Relaxed structures: C2/c Nb2O5(100) on Pmc21 InGaN2(010) [wurtzite (10-10)]

2 cells of Nb2O5(100) on 3 of InGaN2(010), with [001] along [001]; the film is strained by +2.9% and −1.7% in the plane and −0.4% along its normal. The learned potential PET-MAD placed the film on the substrate, for up to three pairs of terminations. DFT then relaxed up to 6 Å on each side of the interface, with the rest of the substrate held and the rest of the film rigid, and the same atoms of each slab alone.

The strained slab of C2/c Nb2O5(100) alone (24 Nb and 60 O atoms), relaxed in r2SCAN+rVV10:
84
Lattice="0 5.4497 0 -10.0234 0 0 0 0 30.72" pbc="T T F"
O -7.386 1.876 6.659
O -2.45 1.979 6.687
O -7.283 4.598 6.659
O -2.197 4.701 6.682
O -9.925 2.095 7.167
O -4.743 4.826 7.171
Nb -6.201 0.624 7.406
Nb -1.179 0.635 7.422
Nb -8.492 3.354 7.41
Nb -3.491 3.358 7.428
O -4.93 2.1 7.549
O -9.742 4.826 7.548
O -6.747 0.488 9.214
O -1.733 0.608 9.234
O -7.942 3.212 9.216
O -2.932 3.336 9.238
O -9.548 1.348 10.592
O -4.537 1.354 10.572
O -5.141 4.074 10.591
O -0.128 4.08 10.573
Nb -6.12 0.087 10.964
Nb -1.109 0.089 10.961
Nb -8.568 2.81 10.967
Nb -3.556 2.812 10.964
O -6.975 1.953 11.739
O -1.966 1.96 11.745
O -7.714 4.68 11.738
O -2.699 4.686 11.745
O -5.204 0.255 12.865
O -0.192 0.255 12.865
O -9.483 2.979 12.86
O -4.472 2.979 12.86
Nb -6.067 2.127 13.644
Nb -1.055 2.127 13.644
Nb -8.621 4.854 13.64
Nb -3.609 4.854 13.64
O -7.66 0.874 14.029
O -2.648 0.874 14.029
O -7.027 3.599 14.024
O -2.015 3.599 14.024
O -5.418 1.657 15.377
O -0.406 1.657 15.377
O -9.27 4.375 15.373
O -4.258 4.375 15.373
O -7.665 2.429 16.722
O -2.653 2.429 16.722
O -7.023 5.154 16.723
O -2.011 5.154 16.723
Nb -6.069 1.181 17.109
Nb -1.058 1.181 17.109
Nb -8.618 3.906 17.104
Nb -3.607 3.906 17.104
O -9.484 0.326 17.887
O -4.473 0.326 17.887
O -5.204 3.057 17.886
O -0.193 3.057 17.886
O -6.978 1.349 19.001
O -1.966 1.349 19.001
O -7.71 4.075 19.006
O -2.698 4.075 19.006
Nb -8.575 0.513 19.773
Nb -3.563 0.513 19.773
Nb -6.111 3.241 19.772
Nb -1.1 3.241 19.772
O -9.541 1.971 20.17
O -4.53 1.971 20.17
O -5.148 4.697 20.175
O -0.136 4.697 20.175
O -7.954 0.038 21.519
O -2.942 0.038 21.519
O -6.733 2.763 21.519
O -1.721 2.763 21.519
Nb -6.21 2.686 23.324
Nb -1.199 2.686 23.324
Nb -8.486 5.411 23.324
Nb -3.474 5.411 23.324
O -9.942 1.278 23.419
O -4.931 1.278 23.419
O -9.752 4.001 23.422
O -4.74 4.001 23.422
O -7.463 1.483 24.078
O -2.451 1.483 24.078
O -7.219 4.21 24.074
O -2.207 4.21 24.074

The interface (24 Ga, 24 In, 48 N, 24 Nb and 60 O atoms), relaxed in r2SCAN+rVV10:
180
Lattice="0 5.4497 0 -10.0234 0 0 0 0 53.76" pbc="T T F"
N -8.353 3.511 6.54
N -5.012 3.511 6.54
N -1.671 3.511 6.54
Ga -8.356 5.277 6.906
Ga -5.015 5.277 6.906
Ga -1.673 5.277 6.906
N -6.685 0.595 7.489
N -3.344 0.595 7.489
N -0.003 0.595 7.489
In -6.681 2.744 7.487
In -3.34 2.744 7.487
In 0.001 2.744 7.487
In -6.685 5.421 9.641
In -3.344 5.421 9.641
In -0.003 5.421 9.641
N -6.684 3.261 9.651
N -3.343 3.261 9.651
N -0.002 3.261 9.651
Ga -8.354 2.728 10.553
Ga -5.013 2.728 10.553
Ga -1.671 2.728 10.553
N -8.355 0.78 10.664
N -5.014 0.78 10.664
N -1.673 0.78 10.664
N -8.353 3.499 12.342
N -5.012 3.499 12.342
N -1.671 3.499 12.342
Ga -8.353 5.442 12.441
Ga -5.012 5.442 12.441
Ga -1.671 5.442 12.441
N -6.682 0.553 13.35
N -3.341 0.553 13.35
N 0 0.553 13.35
In -6.682 2.724 13.416
In -3.341 2.724 13.416
In 0 2.724 13.416
In -6.682 5.449 15.439
In -3.341 5.449 15.439
In 0 5.449 15.439
N -6.682 3.278 15.505
N -3.341 3.278 15.505
N 0 3.278 15.505
Ga -8.353 2.717 16.414
Ga -5.012 2.717 16.414
Ga -1.671 2.717 16.414
N -8.353 0.774 16.513
N -5.012 0.774 16.513
N -1.671 0.774 16.513
N -8.353 3.499 18.191
N -5.012 3.499 18.191
N -1.671 3.499 18.191
Ga -8.353 5.442 18.289
Ga -5.012 5.442 18.289
Ga -1.671 5.442 18.289
N -6.682 0.553 19.198
N -3.341 0.553 19.198
N 0 0.553 19.198
In -6.682 2.724 19.264
In -3.341 2.724 19.264
In 0 2.724 19.264
In -6.682 5.449 21.288
In -3.341 5.449 21.288
In 0 5.449 21.288
N -6.682 3.278 21.354
N -3.341 3.278 21.354
N 0 3.278 21.354
Ga -8.353 2.717 22.263
Ga -5.012 2.717 22.263
Ga -1.671 2.717 22.263
N -8.353 0.774 22.361
N -5.012 0.774 22.361
N -1.671 0.774 22.361
N -5.046 3.504 24.022
N -1.661 3.497 24.049
Ga -8.316 0 24.148
N -8.339 3.499 24.058
Ga -5.045 5.442 24.136
Ga -1.662 5.445 24.134
N -3.377 0.539 24.945
N -9.977 0.555 24.972
In -3.365 2.68 25.029
In -10.021 2.702 25.116
In -6.674 2.734 25.138
N -6.671 0.552 25.179
In -3.372 5.396 27.015
N -3.453 3.285 27.096
In -9.976 5.449 27.061
N -10.018 3.334 27.263
N -6.646 3.338 27.273
In -6.649 0.069 27.382
N -1.672 0.825 27.64
Ga -1.77 2.607 27.833
Ga -8.338 2.756 28.017
Ga -4.985 2.638 28.059
N -8.463 0.87 28.255
N -4.829 0.738 28.366
O -2.483 2.725 29.648
O -7.85 2.831 29.904
O -5.1 2.696 30.035
O -2.405 5.322 30.081
O -7.106 5.38 30.149
Nb -3.898 0.892 30.337
Nb -8.825 0.973 30.356
O -9.864 4.86 30.416
O -0.225 2.179 30.71
Nb -1.391 3.74 30.764
Nb -6.465 3.824 30.819
O -4.87 5.056 31.134
O -3.357 1.502 32.194
O -8.216 1.199 32.265
O -2.054 3.94 32.471
O -7.095 3.789 32.557
O -5.398 0.479 33.718
O -0.365 0.452 33.699
O -9.792 3.171 33.676
O -4.792 3.219 33.75
Nb -8.767 1.715 33.995
Nb -3.782 1.741 33.996
Nb -6.339 4.47 34.202
Nb -1.324 4.457 34.188
O -7.232 2.565 34.91
O -2.207 2.579 34.877
O -7.964 5.319 34.886
O -2.942 5.332 34.858
O -9.721 1.561 36.002
O -4.709 1.561 36.002
O -5.442 4.285 36.006
O -0.43 4.285 36.006
Nb -6.305 2.413 36.786
Nb -1.293 2.413 36.786
Nb -8.858 5.136 36.782
Nb -3.847 5.136 36.782
O -7.264 0.94 37.166
O -2.253 0.94 37.166
O -7.898 3.666 37.171
O -2.886 3.666 37.171
O -9.507 0.164 38.514
O -4.496 0.164 38.514
O -5.655 2.882 38.519
O -0.643 2.882 38.519
O -7.903 2.111 39.864
O -2.891 2.111 39.864
O -7.261 4.835 39.864
O -2.249 4.835 39.864
Nb -8.856 0.634 40.245
Nb -3.844 0.634 40.245
Nb -6.307 3.359 40.25
Nb -1.295 3.359 40.25
O -5.442 1.483 41.028
O -0.43 1.483 41.028
O -9.722 4.213 41.029
O -4.71 4.213 41.029
O -7.947 0.465 42.148
O -2.936 0.465 42.148
O -7.215 3.191 42.142
O -2.204 3.191 42.142
Nb -6.349 1.299 42.914
Nb -1.337 1.299 42.914
Nb -8.812 4.026 42.915
Nb -3.8 4.026 42.915
O -9.779 2.569 43.311
O -4.767 2.569 43.311
O -5.386 5.292 43.316
O -0.374 5.292 43.316
O -6.97 1.777 44.661
O -1.959 1.777 44.661
O -8.192 4.501 44.661
O -3.18 4.501 44.661
Nb -6.448 1.854 46.466
Nb -1.436 1.854 46.466
Nb -8.723 4.578 46.465
Nb -3.711 4.578 46.465
O -9.989 0.539 46.563
O -4.978 0.539 46.563
O -5.168 3.261 46.561
O -0.157 3.261 46.561
O -7.457 0.33 47.215
O -2.445 0.33 47.215
O -7.701 3.057 47.22
O -2.689 3.057 47.22
